Relaxed structures from a DFT study of Cl substituting for Ni at the coincidence interface of NiAl(110) with Ta-terminated WC-type TaN(0001)

They can include metastable forms and reference structures, such as a clean host or a free molecule. Learned potentials proposed many of the starting structures, and made any amorphous part.

A periodic cell (Al78ClN60Ni77Ta80), relaxed in r2SCAN with the first 66 atoms held:
296
Lattice="-8.5906 8.0993 0 -5.7271 -12.149 0 -0.0582 0.4346 23.472" pbc="T T T"
Ni -6.718 -8.091 0.208
Ni -8.602 -3.862 0.227
Ni -9.191 -7.837 0.317
Ni -6.102 -4.305 0.259
Ni -3.56 -4.176 0.258
Ni -12.082 -3.805 0.308
Ni -11.728 -0.152 0.332
Ni -0.564 -0.095 0.284
Ni -8.913 0.208 0.302
Ni -9.167 4.173 0.252
Ni -5.968 4.305 0.345
Al -4.942 -9.923 0.364
Al -4.818 -6.424 0.356
Al -10.448 -5.653 0.384
Al -2.179 -2.166 0.442
Al -10.343 -2.115 0.378
Al -7.555 -1.764 0.414
Al -1.997 1.885 0.4
Al -10.459 2.085 0.374
Al -7.443 2.376 0.408
Al -7.668 6.096 0.378
Al -4.993 -2.033 0.492
Ni -3.462 -0.178 0.512
Ni -6.156 0.343 0.475
Al -4.598 2.141 0.517
Al -7.687 -6.005 0.758
N -4.347 -6.405 20.047
N -5.057 -9.253 20.054
N -7.192 -7.238 20.104
N -9.377 -5.212 20.108
N -6.496 -4.389 20.088
N -3.619 -3.574 20.053
N -11.529 -3.186 20.069
N -8.662 -2.391 20.101
N -5.774 -1.571 20.094
N -2.891 -0.736 20.09
N -10.801 -0.348 20.075
N -7.946 0.446 20.101
N -5.075 1.257 20.11
N -2.199 2.089 20.079
N -10.095 2.502 20.054
N -7.24 3.281 20.074
N -4.354 4.089 20.077
N -9.35 5.323 20.077
N -6.504 6.116 20.08
N -8.64 8.171 20.066
Ta -6.258 -10.439 21.516
Ta -8.389 -8.433 21.543
Ta -5.473 -7.631 21.539
Ta -10.57 -6.49 21.504
Ta -4.807 -4.744 21.475
Ta -12.706 -4.4 21.525
Ta -6.971 -2.798 21.55
Ta -4.045 -1.955 21.532
Ta -12.017 -1.556 21.528
Ta -1.183 -1.141 21.531
Ta -9.159 -0.771 21.541
Ta -11.3 1.288 21.519
Ta -8.502 2.066 21.524
Ta -5.632 2.887 21.543
Ta -10.563 4.123 21.522
Ta -7.689 4.861 21.549
Ta -7.681 -5.612 21.599
Ta -9.924 -3.611 21.555
Ta -6.274 0.002 21.598
Ta -3.388 0.92 21.597
Ni -3.377 -6.098 2.339
Ni -11.923 -1.969 2.342
Ni -6.295 -10.106 2.407
Al -4.81 -8.114 2.395
Ni -11.878 -5.938 2.373
Al -13.401 -3.985 2.356
Al -4.806 -4.045 2.406
Al -1.963 -4.034 2.366
Al -10.438 -3.917 2.399
Ni -8.959 -1.922 2.43
Al -1.95 -0.006 2.424
Al -10.43 0.057 2.371
Al -7.599 0.137 2.446
Ni -9.012 2.129 2.366
Al -7.596 4.186 2.366
Al -4.744 4.158 2.447
Ni -9.116 6.12 2.379
Al -7.689 -8.065 2.472
Ni -6.16 -6.068 2.531
Al -7.581 -3.959 2.464
Ni -3.454 -2.006 2.508
Ni -6.222 -1.921 2.543
Al -4.799 0.076 2.514
Ni -3.328 2.059 2.523
Ni -6.14 2.15 2.482
Ni -9.128 -5.982 2.574
Al -4.745 -6.02 4.449
Ni -3.36 -3.958 4.408
Ni -11.927 -3.948 4.372
Al -13.359 -1.952 4.397
Al -1.91 -1.963 4.441
Al -10.474 -1.947 4.415
Ni -11.9 0.06 4.387
Ni -0.48 0.052 4.408
Al -10.483 2.101 4.373
Al -7.619 2.119 4.447
Ni -9.051 4.133 4.352
Ni -6.183 4.122 4.426
Al -7.62 6.156 4.401
Al -7.633 -10.057 4.482
Ni -9.085 -8.018 4.509
Ni -6.21 -8.028 4.466
Al -10.526 -5.982 4.513
Al -7.645 -6.006 4.509
Ni -9.054 -3.981 4.475
Ni -6.209 -4.008 4.479
Al -7.635 -1.953 4.524
Al -4.805 -1.95 4.531
Ni -9.04 0.085 4.451
Ni -6.212 0.091 4.532
Ni -3.351 0.056 4.502
Al -4.766 2.1 4.519
Ni -6.173 -10.001 6.437
Al -4.72 -8 6.442
Ni -3.31 -5.947 6.385
Al -13.361 -3.953 6.399
Ni -11.908 -1.937 6.432
Al -10.488 0.084 6.431
Al -1.894 0.102 6.447
Ni -9.049 2.119 6.419
Al -10.466 4.149 6.394
Al -7.598 4.127 6.419
Ni -9.03 6.146 6.449
Al -7.629 -8.003 6.511
Ni -11.948 -5.966 6.501
Ni -6.202 -6.004 6.492
Al -10.502 -3.978 6.474
Al -7.636 -3.968 6.535
Al -4.795 -3.951 6.451
Ni -9.083 -1.947 6.518
Ni -3.32 -1.939 6.492
Al -7.648 0.07 6.529
Al -4.763 0.082 6.548
Ni -6.204 2.076 6.528
Ni -3.332 2.119 6.513
Al -4.778 4.13 6.52
Ni -9.074 -5.997 6.559
Ni -6.215 -1.929 6.57
Al -4.744 -5.962 8.429
Ni -12.021 -3.997 8.433
Ni -3.361 -3.975 8.351
Al -13.323 -1.895 8.444
Ni -0.466 0.197 8.39
Al -10.478 2.112 8.384
Ni -8.989 4.128 8.39
Al -7.595 -9.945 8.514
Ni -6.116 -7.95 8.486
Al -10.518 -2.032 8.509
Al -1.834 -1.826 8.451
Ni -9.138 0.016 8.533
Ni -11.837 0.123 8.489
Ni -3.245 0.16 8.525
Al -7.671 2.04 8.52
Ni -6.208 4.066 8.512
Al -7.652 6.134 8.522
Ni -9.043 -7.984 8.567
Al -10.55 -6.037 8.551
Al -7.604 -5.949 8.567
Ni -9.09 -4.007 8.561
Ni -6.142 -3.922 8.568
Al -7.654 -1.979 8.583
Al -4.695 -1.882 8.559
Ni -6.219 0.064 8.594
Al -4.736 2.103 8.57
Al -1.952 -3.756 10.113
Ni -3.465 -5.842 10.421
Al -13.582 -4.02 10.429
Ni -6.114 -9.789 10.469
Al -4.564 -7.994 10.485
Al -7.452 -7.777 10.546
Al -10.714 -4.189 10.477
Al -4.666 -3.666 10.545
Ni -11.997 -2.245 10.481
Al -1.831 0.311 10.541
Al -7.544 3.875 10.494
Ni -5.972 -5.872 10.569
Al -7.613 -4.048 10.578
Ni -6.262 -1.813 10.635
Al -10.56 -0.249 10.552
Al -4.661 -0.005 10.567
Al -7.778 0.077 10.558
Ni -6.136 1.917 10.587
Ni -3.236 2.252 10.645
Al -4.74 4.142 10.566
Ni -9.153 -5.957 10.694
Ni -9.099 -2.158 10.673
Ni -2.929 -1.734 10.726
Ni -8.952 5.874 10.746
Ni -6.403 6.03 10.688
Cl -9.978 2.412 11.295
Ta -6.287 -10.521 12.839
Ta -12.014 -1.531 12.848
Ta -8.508 -8.464 12.907
Ta -5.654 -7.653 12.897
Ta -10.561 -6.41 12.897
Ta -7.688 -5.668 12.886
Ta -4.883 -4.882 12.906
Ta -12.646 -4.393 12.883
Ta -9.789 -3.564 12.897
Ta -6.996 -2.771 12.904
Ta -4.204 -1.991 12.872
Ta -1.246 -1.157 12.891
Ta -9.132 -0.738 12.926
Ta -6.278 0.057 12.897
Ta -3.425 0.843 12.896
Ta -11.316 1.25 12.923
Ta -8.294 2.076 12.913
Ta -5.558 2.897 12.895
Ta -10.58 4.177 12.873
Ta -7.67 4.975 12.937
N -5.089 -9.276 14.334
N -9.354 -5.208 14.35
N -3.657 -3.586 14.324
N -11.496 -3.166 14.339
N -2.939 -0.767 14.337
N -2.227 2.066 14.34
N -10.077 2.487 14.341
N -9.372 5.33 14.341
N -8.647 8.15 14.339
N -7.249 -7.251 14.366
N -4.37 -6.451 14.359
N -6.516 -4.41 14.352
N -8.649 -2.361 14.364
N -5.804 -1.565 14.359
N -10.806 -0.346 14.357
N -7.923 0.461 14.371
N -5.069 1.267 14.356
N -7.212 3.303 14.37
N -4.372 4.115 14.371
N -6.487 6.141 14.364
Ta -6.269 -10.478 15.757
Ta -8.42 -8.455 15.78
Ta -5.558 -7.649 15.77
Ta -10.56 -6.419 15.783
Ta -7.702 -5.615 15.781
Ta -4.838 -4.807 15.767
Ta -12.707 -4.392 15.765
Ta -9.844 -3.584 15.775
Ta -6.983 -2.781 15.783
Ta -4.122 -1.971 15.767
Ta -11.996 -1.565 15.76
Ta -1.259 -1.157 15.767
Ta -9.13 -0.749 15.787
Ta -6.266 0.057 15.786
Ta -3.405 0.861 15.777
Ta -11.279 1.273 15.774
Ta -8.415 2.086 15.781
Ta -5.55 2.89 15.785
Ta -10.564 4.107 15.758
Ta -7.699 4.918 15.784
N -5.073 -9.261 17.203
N -7.223 -7.233 17.222
N -4.359 -6.425 17.205
N -9.363 -5.209 17.225
N -6.509 -4.402 17.22
N -3.639 -3.585 17.203
N -11.513 -3.183 17.21
N -8.651 -2.375 17.225
N -5.787 -1.564 17.224
N -2.923 -0.752 17.216
N -10.8 -0.35 17.213
N -7.933 0.458 17.227
N -5.07 1.266 17.229
N -2.209 2.077 17.215
N -10.084 2.489 17.204
N -7.219 3.292 17.223
N -4.358 4.099 17.224
N -9.368 5.323 17.21
N -6.503 6.132 17.216
N -8.649 8.157 17.204
Ta -6.262 -10.468 18.645
Ta -4.833 -4.796 18.639
Ta -12.706 -4.4 18.649
Ta -11.991 -1.562 18.648
Ta -11.277 1.276 18.646
Ta -10.557 4.115 18.641
Ta -8.411 -8.449 18.664
Ta -5.548 -7.631 18.651
Ta -10.559 -6.429 18.659
Ta -7.696 -5.614 18.683
Ta -9.845 -3.593 18.667
Ta -6.983 -2.779 18.67
Ta -4.112 -1.958 18.658
Ta -1.248 -1.151 18.655
Ta -9.129 -0.759 18.667
Ta -6.263 0.051 18.681
Ta -3.398 0.868 18.675
Ta -8.415 2.076 18.659
Ta -5.55 2.88 18.67
Ta -7.697 4.915 18.659

A periodic cell (Al78ClN60Ni77Ta80), relaxed in r2SCAN with the first 66 atoms held:
296
Lattice="-8.5906 8.0993 0 -5.7271 -12.149 0 -0.0582 0.4346 23.472" pbc="T T T"
Ni -6.718 -8.091 0.208
Ni -8.602 -3.862 0.227
Ni -9.191 -7.837 0.317
Ni -6.102 -4.305 0.259
Ni -3.56 -4.176 0.258
Ni -12.082 -3.805 0.308
Ni -11.728 -0.152 0.332
Ni -0.564 -0.095 0.284
Ni -8.913 0.208 0.302
Ni -9.167 4.173 0.252
Ni -5.968 4.305 0.345
Al -4.942 -9.923 0.364
Al -4.818 -6.424 0.356
Al -10.448 -5.653 0.384
Al -2.179 -2.166 0.442
Al -10.343 -2.115 0.378
Al -7.555 -1.764 0.414
Al -1.997 1.885 0.4
Al -10.459 2.085 0.374
Al -7.443 2.376 0.408
Al -7.668 6.096 0.378
Al -4.993 -2.033 0.492
Ni -3.462 -0.178 0.512
Ni -6.156 0.343 0.475
Al -4.598 2.141 0.517
Al -7.687 -6.005 0.758
N -4.347 -6.405 20.047
N -5.057 -9.253 20.054
N -7.192 -7.238 20.104
N -9.377 -5.212 20.108
N -6.496 -4.389 20.088
N -3.619 -3.574 20.053
N -11.529 -3.186 20.069
N -8.662 -2.391 20.101
N -5.774 -1.571 20.094
N -2.891 -0.736 20.09
N -10.801 -0.348 20.075
N -7.946 0.446 20.101
N -5.075 1.257 20.11
N -2.199 2.089 20.079
N -10.095 2.502 20.054
N -7.24 3.281 20.074
N -4.354 4.089 20.077
N -9.35 5.323 20.077
N -6.504 6.116 20.08
N -8.64 8.171 20.066
Ta -6.258 -10.439 21.516
Ta -8.389 -8.433 21.543
Ta -5.473 -7.631 21.539
Ta -10.57 -6.49 21.504
Ta -4.807 -4.744 21.475
Ta -12.706 -4.4 21.525
Ta -6.971 -2.798 21.55
Ta -4.045 -1.955 21.532
Ta -12.017 -1.556 21.528
Ta -1.183 -1.141 21.531
Ta -9.159 -0.771 21.541
Ta -11.3 1.288 21.519
Ta -8.502 2.066 21.524
Ta -5.632 2.887 21.543
Ta -10.563 4.123 21.522
Ta -7.689 4.861 21.549
Ta -7.681 -5.612 21.599
Ta -9.924 -3.611 21.555
Ta -6.274 0.002 21.598
Ta -3.388 0.92 21.597
Ni -3.384 -6.088 2.345
Ni -11.933 -1.956 2.336
Ni -6.316 -10.089 2.399
Al -4.827 -8.101 2.388
Ni -11.895 -5.919 2.375
Al -13.416 -3.969 2.353
Al -4.812 -4.033 2.406
Al -1.971 -4.025 2.368
Al -10.454 -3.906 2.401
Ni -8.968 -1.907 2.424
Al -1.964 0.007 2.421
Al -10.436 0.073 2.369
Al -7.609 0.152 2.448
Ni -9.02 2.141 2.369
Al -7.609 4.196 2.373
Ni -9.127 6.132 2.38
Al -7.712 -8.048 2.47
Ni -6.171 -6.053 2.537
Al -7.591 -3.947 2.46
Ni -3.462 -1.992 2.503
Ni -6.228 -1.908 2.535
Al -4.809 0.09 2.512
Ni -3.346 2.07 2.516
Ni -6.153 2.162 2.486
Al -4.762 4.175 2.451
Ni -9.141 -5.967 2.577
Al -4.803 -10.019 4.375
Ni -6.243 -7.988 4.45
Ni -11.955 -3.908 4.379
Ni -3.366 -3.933 4.413
Al -10.49 -1.919 4.4
Al -1.93 -1.934 4.439
Ni -11.916 0.085 4.37
Ni -0.514 0.087 4.404
Al -10.499 2.126 4.387
Ni -6.206 4.15 4.439
Ni -9.073 4.163 4.365
Al -7.643 6.187 4.399
Al -7.675 -10.021 4.469
Ni -9.118 -7.973 4.516
Al -7.666 -5.968 4.521
Al -4.753 -5.988 4.455
Al -10.55 -5.945 4.521
Ni -6.219 -3.978 4.47
Ni -9.068 -3.949 4.467
Al -7.642 -1.92 4.513
Al -4.816 -1.92 4.526
Ni -9.052 0.105 4.459
Ni -6.225 0.122 4.53
Ni -3.377 0.084 4.497
Al -7.643 2.148 4.464
Al -4.787 2.137 4.526
Ni -6.243 -9.959 6.391
Al -4.773 -7.955 6.401
Ni -3.331 -5.928 6.434
Al -13.405 -3.908 6.394
Al -4.794 -3.908 6.437
Ni -11.951 -1.893 6.381
Al -10.509 0.127 6.423
Al -10.494 4.183 6.408
Al -7.629 4.172 6.433
Ni -9.064 6.204 6.437
Al -7.667 -7.936 6.506
Ni -11.992 -5.912 6.504
Ni -6.203 -5.946 6.503
Al -10.544 -3.919 6.461
Al -7.652 -3.913 6.513
Ni -9.099 -1.908 6.495
Ni -3.338 -1.89 6.489
Al -7.665 0.127 6.533
Al -1.927 0.146 6.451
Ni -6.222 2.135 6.549
Ni -9.089 2.164 6.457
Ni -3.359 2.198 6.529
Al -4.82 4.193 6.545
Ni -9.12 -5.926 6.603
Ni -6.227 -1.875 6.567
Al -4.78 0.138 6.55
Al -4.861 -9.946 8.333
Ni -12.072 -3.933 8.437
Ni -3.379 -3.863 8.366
Ni -11.94 0.126 8.392
Ni -0.51 0.193 8.413
Ni -9.035 4.162 8.379
Al -7.627 -9.894 8.516
Ni -6.159 -7.866 8.46
Al -4.735 -5.876 8.481
Ni -9.128 -3.867 8.508
Ni -6.135 -3.852 8.498
Al -10.557 -1.921 8.472
Al -1.866 -1.841 8.48
Ni -9.172 0.105 8.518
Ni -3.255 0.192 8.518
Al -10.551 2.145 8.465
Al -7.71 2.095 8.543
Al -7.704 6.186 8.528
Ni -9.079 -7.907 8.594
Al -10.607 -5.942 8.576
Al -7.622 -5.859 8.551
Al -7.678 -1.865 8.566
Al -4.726 -1.807 8.557
Ni -6.23 0.143 8.606
Al -4.752 2.16 8.577
Ni -6.282 4.132 8.584
Al -10.527 4.224 10.19
Ni -12.193 -1.887 10.259
Al -4.604 -7.805 10.439
Ni -6.145 -9.678 10.496
Al -7.462 -7.698 10.536
Al -13.614 -3.888 10.478
Al -7.494 -3.853 10.46
Al -10.925 -3.799 10.493
Al -10.587 -0.079 10.538
Al -1.865 0.356 10.546
Ni -5.987 -5.748 10.585
Ni -3.451 -5.684 10.613
Al -4.693 -3.568 10.553
Ni -6.301 -1.686 10.643
Al -4.645 0.05 10.569
Al -7.837 0.237 10.586
Ni -6.1 1.965 10.593
Al -7.742 3.805 10.574
Al -4.868 4.169 10.565
Ni -9.112 -2.077 10.66
Ni -2.936 -1.738 10.713
Ni -9.6 2.094 10.734
Ni -3.222 2.354 10.66
Ni -9.013 5.953 10.698
Ni -6.526 6.106 10.683
Cl -9.351 -5.453 11.342
Ta -6.267 -10.529 12.837
Ta -11.959 -1.553 12.772
Ta -10.548 4.102 12.823
Ta -8.465 -8.504 12.934
Ta -5.621 -7.667 12.887
Ta -7.617 -5.675 12.914
Ta -4.815 -4.871 12.907
Ta -12.634 -4.41 12.901
Ta -9.777 -3.594 12.939
Ta -6.967 -2.766 12.891
Ta -4.187 -1.987 12.873
Ta -1.246 -1.173 12.879
Ta -9.116 -0.727 12.91
Ta -6.276 0.064 12.901
Ta -3.42 0.843 12.905
Ta -11.247 1.276 12.873
Ta -8.327 2.085 12.877
Ta -5.549 2.876 12.911
Ta -7.673 4.965 12.949
Ta -10.609 -6.487 12.995
N -5.059 -9.28 14.311
N -4.345 -6.448 14.342
N -6.494 -4.42 14.347
N -3.645 -3.597 14.316
N -11.472 -3.186 14.34
N -2.929 -0.775 14.338
N -10.786 -0.354 14.33
N -2.206 2.057 14.349
N -10.052 2.475 14.312
N -9.357 5.326 14.338
N -8.634 8.141 14.337
N -7.22 -7.261 14.372
N -9.343 -5.223 14.389
N -8.639 -2.362 14.361
N -5.797 -1.571 14.358
N -7.917 0.46 14.369
N -5.065 1.26 14.367
N -7.203 3.3 14.378
N -4.353 4.089 14.405
N -6.484 6.127 14.393
Ta -11.979 -1.569 15.739
Ta -10.553 4.101 15.739
Ta -6.25 -10.484 15.754
Ta -8.402 -8.462 15.794
Ta -5.536 -7.655 15.762
Ta -10.546 -6.43 15.815
Ta -7.687 -5.624 15.792
Ta -4.825 -4.813 15.765
Ta -12.695 -4.397 15.773
Ta -9.831 -3.591 15.789
Ta -6.974 -2.787 15.78
Ta -4.112 -1.978 15.765
Ta -1.249 -1.164 15.763
Ta -9.119 -0.754 15.779
Ta -6.26 0.049 15.787
Ta -3.394 0.854 15.781
Ta -11.266 1.265 15.753
Ta -8.405 2.081 15.773
Ta -5.544 2.881 15.797
Ta -7.692 4.912 15.792
N -5.059 -9.265 17.196
N -7.21 -7.239 17.227
N -4.347 -6.431 17.199
N -9.351 -5.213 17.235
N -6.5 -4.405 17.221
N -3.629 -3.589 17.198
N -11.506 -3.184 17.211
N -8.642 -2.378 17.227
N -5.781 -1.57 17.222
N -2.916 -0.757 17.215
N -10.793 -0.354 17.203
N -7.928 0.454 17.224
N -5.064 1.259 17.233
N -2.198 2.07 17.218
N -10.078 2.486 17.197
N -7.215 3.286 17.227
N -4.348 4.089 17.238
N -9.365 5.318 17.207
N -6.498 6.128 17.228
N -8.641 8.154 17.204
Ta -6.256 -10.47 18.644
Ta -5.541 -7.634 18.648
Ta -4.827 -4.799 18.637
Ta -11.986 -1.563 18.643
Ta -11.272 1.274 18.639
Ta -10.554 4.112 18.637
Ta -8.404 -8.452 18.669
Ta -10.555 -6.431 18.668
Ta -7.689 -5.616 18.686
Ta -12.702 -4.401 18.652
Ta -9.84 -3.593 18.67
Ta -6.979 -2.781 18.669
Ta -4.108 -1.961 18.657
Ta -1.245 -1.153 18.653
Ta -9.126 -0.761 18.663
Ta -6.26 0.048 18.681
Ta -3.394 0.864 18.676
Ta -8.413 2.073 18.657
Ta -5.547 2.876 18.674
Ta -7.695 4.912 18.662

A periodic cell (Al78ClN60Ni77Ta80), relaxed in r2SCAN with the first 66 atoms held:
296
Lattice="-8.5906 8.0993 0 -5.7271 -12.149 0 -0.0582 0.4346 23.472" pbc="T T T"
Ni -6.718 -8.091 0.208
Ni -8.602 -3.862 0.227
Ni -9.191 -7.837 0.317
Ni -6.102 -4.305 0.259
Ni -3.56 -4.176 0.258
Ni -12.082 -3.805 0.308
Ni -11.728 -0.152 0.332
Ni -0.564 -0.095 0.284
Ni -8.913 0.208 0.302
Ni -9.167 4.173 0.252
Ni -5.968 4.305 0.345
Al -4.942 -9.923 0.364
Al -4.818 -6.424 0.356
Al -10.448 -5.653 0.384
Al -2.179 -2.166 0.442
Al -10.343 -2.115 0.378
Al -7.555 -1.764 0.414
Al -1.997 1.885 0.4
Al -10.459 2.085 0.374
Al -7.443 2.376 0.408
Al -7.668 6.096 0.378
Al -4.993 -2.033 0.492
Ni -3.462 -0.178 0.512
Ni -6.156 0.343 0.475
Al -4.598 2.141 0.517
Al -7.687 -6.005 0.758
N -4.347 -6.405 20.047
N -5.057 -9.253 20.054
N -7.192 -7.238 20.104
N -9.377 -5.212 20.108
N -6.496 -4.389 20.088
N -3.619 -3.574 20.053
N -11.529 -3.186 20.069
N -8.662 -2.391 20.101
N -5.774 -1.571 20.094
N -2.891 -0.736 20.09
N -10.801 -0.348 20.075
N -7.946 0.446 20.101
N -5.075 1.257 20.11
N -2.199 2.089 20.079
N -10.095 2.502 20.054
N -7.24 3.281 20.074
N -4.354 4.089 20.077
N -9.35 5.323 20.077
N -6.504 6.116 20.08
N -8.64 8.171 20.066
Ta -6.258 -10.439 21.516
Ta -8.389 -8.433 21.543
Ta -5.473 -7.631 21.539
Ta -10.57 -6.49 21.504
Ta -4.807 -4.744 21.475
Ta -12.706 -4.4 21.525
Ta -6.971 -2.798 21.55
Ta -4.045 -1.955 21.532
Ta -12.017 -1.556 21.528
Ta -1.183 -1.141 21.531
Ta -9.159 -0.771 21.541
Ta -11.3 1.288 21.519
Ta -8.502 2.066 21.524
Ta -5.632 2.887 21.543
Ta -10.563 4.123 21.522
Ta -7.689 4.861 21.549
Ta -7.681 -5.612 21.599
Ta -9.924 -3.611 21.555
Ta -6.274 0.002 21.598
Ta -3.388 0.92 21.597
Ni -3.381 -6.102 2.348
Ni -11.932 -1.971 2.339
Ni -6.304 -10.11 2.403
Al -4.816 -8.115 2.391
Ni -11.89 -5.941 2.369
Al -13.414 -3.989 2.352
Al -4.81 -4.048 2.415
Al -1.974 -4.04 2.37
Al -10.449 -3.921 2.396
Ni -8.966 -1.927 2.43
Al -1.96 -0.007 2.425
Al -10.437 0.054 2.372
Al -7.605 0.131 2.45
Ni -9.022 2.124 2.369
Al -7.613 4.181 2.363
Al -4.756 4.155 2.442
Ni -9.132 6.113 2.374
Al -7.698 -8.067 2.466
Ni -6.164 -6.069 2.534
Al -7.586 -3.965 2.468
Ni -3.46 -2.007 2.508
Ni -6.226 -1.931 2.544
Al -4.809 0.071 2.516
Ni -6.153 2.146 2.481
Ni -3.338 2.06 2.522
Ni -9.134 -5.986 2.573
Ni -6.224 -8.033 4.444
Ni -11.952 -3.955 4.366
Ni -3.364 -3.965 4.425
Al -13.378 -1.956 4.388
Al -10.492 -1.955 4.408
Al -1.922 -1.97 4.445
Ni -11.914 0.052 4.389
Ni -0.501 0.057 4.414
Al -10.497 2.093 4.389
Ni -9.069 4.125 4.361
Ni -6.209 4.112 4.409
Al -7.643 6.151 4.39
Al -7.65 -10.062 4.482
Ni -9.102 -8.022 4.494
Al -10.552 -5.989 4.495
Al -7.649 -6.01 4.515
Al -4.755 -6.023 4.465
Ni -9.071 -3.988 4.466
Ni -6.214 -4.014 4.495
Al -7.65 -1.961 4.518
Al -4.81 -1.962 4.537
Ni -9.057 0.077 4.452
Ni -6.225 0.073 4.546
Ni -3.366 0.051 4.502
Al -7.637 2.105 4.452
Al -4.788 2.09 4.517
Ni -6.195 -10.008 6.444
Al -4.752 -8.009 6.426
Ni -3.331 -5.969 6.424
Al -13.386 -3.962 6.396
Ni -11.941 -1.952 6.415
Al -10.508 0.073 6.436
Ni -9.061 2.098 6.443
Al -10.48 4.124 6.422
Al -7.613 4.111 6.409
Ni -9.044 6.143 6.439
Al -7.652 -8.011 6.487
Ni -11.981 -5.973 6.485
Ni -9.122 -6.011 6.522
Ni -6.206 -6 6.536
Al -10.534 -3.984 6.455
Al -7.662 -3.978 6.527
Al -4.805 -3.962 6.478
Ni -9.113 -1.969 6.502
Ni -3.318 -1.97 6.506
Al -7.669 0.058 6.54
Al -4.771 0.065 6.55
Al -1.915 0.082 6.455
Ni -6.228 2.057 6.536
Ni -3.359 2.113 6.502
Al -4.826 4.116 6.493
Ni -6.243 -1.942 6.565
Ni -12.034 -3.989 8.42
Ni -3.382 -3.974 8.416
Ni -0.486 0.1 8.396
Al -10.506 2.097 8.419
Ni -8.967 4.087 8.367
Al -7.616 -9.995 8.495
Ni -9.13 -8.03 8.489
Ni -6.152 -7.981 8.452
Al -10.595 -6.054 8.535
Al -7.676 -5.959 8.512
Al -4.763 -5.953 8.499
Ni -9.152 -4.008 8.534
Al -10.557 -1.998 8.493
Al -13.375 -1.927 8.451
Al -4.718 -1.904 8.526
Al -1.84 -1.924 8.484
Ni -9.171 0.025 8.529
Ni -11.916 0.115 8.452
Ni -3.246 0.099 8.539
Ni -6.251 4.029 8.531
Al -7.652 6.109 8.521
Ni -6.203 -3.873 8.573
Al -7.714 -1.958 8.569
Ni -6.21 0.022 8.608
Al -7.679 1.999 8.569
Al -4.761 2.051 8.562
Al -10.402 4.16 10.188
Al -7.648 -7.896 10.394
Al -13.563 -3.979 10.429
Ni -6.162 -9.718 10.508
Al -4.517 -8.065 10.483
Ni -3.252 -5.815 10.501
Al -10.763 -4.189 10.485
Ni -11.981 -2.201 10.458
Al -1.816 0.3 10.539
Al -7.826 -3.993 10.55
Al -4.518 -3.585 10.566
Ni -9.203 -2.077 10.649
Ni -6.322 -1.922 10.603
Al -10.549 -0.08 10.558
Al -4.647 -0.13 10.583
Al -7.776 0.1 10.582
Ni -6.047 1.842 10.629
Ni -9.394 2.03 10.626
Ni -3.291 2.176 10.614
Al -7.614 3.759 10.571
Al -4.79 4.082 10.557
Ni -9.25 -6.002 10.658
Ni -8.907 5.925 10.704
Ni -6.386 5.971 10.689
Ni -2.822 -1.801 10.757
Cl -5.999 -5.917 11.209
Ta -6.274 -10.521 12.842
Ta -11.993 -1.497 12.836
Ta -10.572 4.106 12.818
Ta -8.501 -8.47 12.881
Ta -5.619 -7.634 12.933
Ta -10.554 -6.414 12.899
Ta -7.704 -5.65 12.909
Ta -12.634 -4.393 12.879
Ta -9.784 -3.561 12.898
Ta -6.98 -2.773 12.896
Ta -4.189 -2.004 12.886
Ta -1.236 -1.178 12.886
Ta -9.117 -0.723 12.916
Ta -6.275 0.049 12.906
Ta -3.419 0.845 12.887
Ta -11.247 1.288 12.867
Ta -8.33 2.087 12.867
Ta -5.566 2.899 12.912
Ta -7.666 4.965 12.946
Ta -4.806 -4.844 12.985
N -5.077 -9.263 14.327
N -3.641 -3.589 14.345
N -11.482 -3.16 14.328
N -2.932 -0.773 14.332
N -10.787 -0.339 14.345
N -2.217 2.065 14.333
N -10.055 2.482 14.32
N -9.359 5.326 14.337
N -8.639 8.149 14.333
N -7.244 -7.246 14.376
N -4.345 -6.446 14.383
N -9.353 -5.207 14.356
N -6.511 -4.402 14.383
N -8.641 -2.359 14.364
N -5.796 -1.572 14.371
N -7.914 0.464 14.368
N -5.068 1.266 14.353
N -7.205 3.31 14.373
N -4.363 4.115 14.37
N -6.478 6.14 14.363
Ta -10.55 4.105 15.746
Ta -6.263 -10.477 15.753
Ta -8.414 -8.456 15.776
Ta -5.549 -7.647 15.78
Ta -10.554 -6.418 15.784
Ta -7.697 -5.613 15.791
Ta -4.83 -4.807 15.792
Ta -12.699 -4.388 15.761
Ta -9.838 -3.58 15.775
Ta -6.978 -2.778 15.789
Ta -4.113 -1.969 15.773
Ta -11.985 -1.56 15.752
Ta -1.251 -1.158 15.762
Ta -9.122 -0.747 15.782
Ta -6.26 0.057 15.787
Ta -3.398 0.861 15.773
Ta -11.266 1.272 15.764
Ta -8.405 2.086 15.77
Ta -5.543 2.891 15.786
Ta -7.69 4.921 15.783
N -5.067 -9.261 17.203
N -7.22 -7.234 17.225
N -4.35 -6.427 17.211
N -9.359 -5.208 17.228
N -6.507 -4.401 17.228
N -3.629 -3.583 17.208
N -11.508 -3.18 17.207
N -8.647 -2.374 17.227
N -5.782 -1.563 17.228
N -2.917 -0.751 17.215
N -10.794 -0.349 17.21
N -7.928 0.46 17.225
N -5.064 1.266 17.23
N -2.204 2.077 17.213
N -10.076 2.491 17.201
N -7.215 3.292 17.223
N -4.352 4.099 17.224
N -9.364 5.322 17.206
N -6.498 6.134 17.216
N -8.644 8.158 17.201
Ta -6.259 -10.467 18.644
Ta -4.829 -4.796 18.644
Ta -12.704 -4.399 18.648
Ta -11.988 -1.561 18.646
Ta -11.272 1.276 18.644
Ta -10.553 4.115 18.639
Ta -8.408 -8.449 18.664
Ta -5.545 -7.632 18.653
Ta -10.557 -6.428 18.659
Ta -7.694 -5.614 18.686
Ta -9.843 -3.592 18.666
Ta -6.981 -2.777 18.673
Ta -4.108 -1.958 18.66
Ta -1.245 -1.15 18.653
Ta -9.127 -0.758 18.665
Ta -6.26 0.052 18.681
Ta -3.395 0.868 18.674
Ta -8.412 2.076 18.656
Ta -5.547 2.88 18.669
Ta -7.694 4.915 18.658
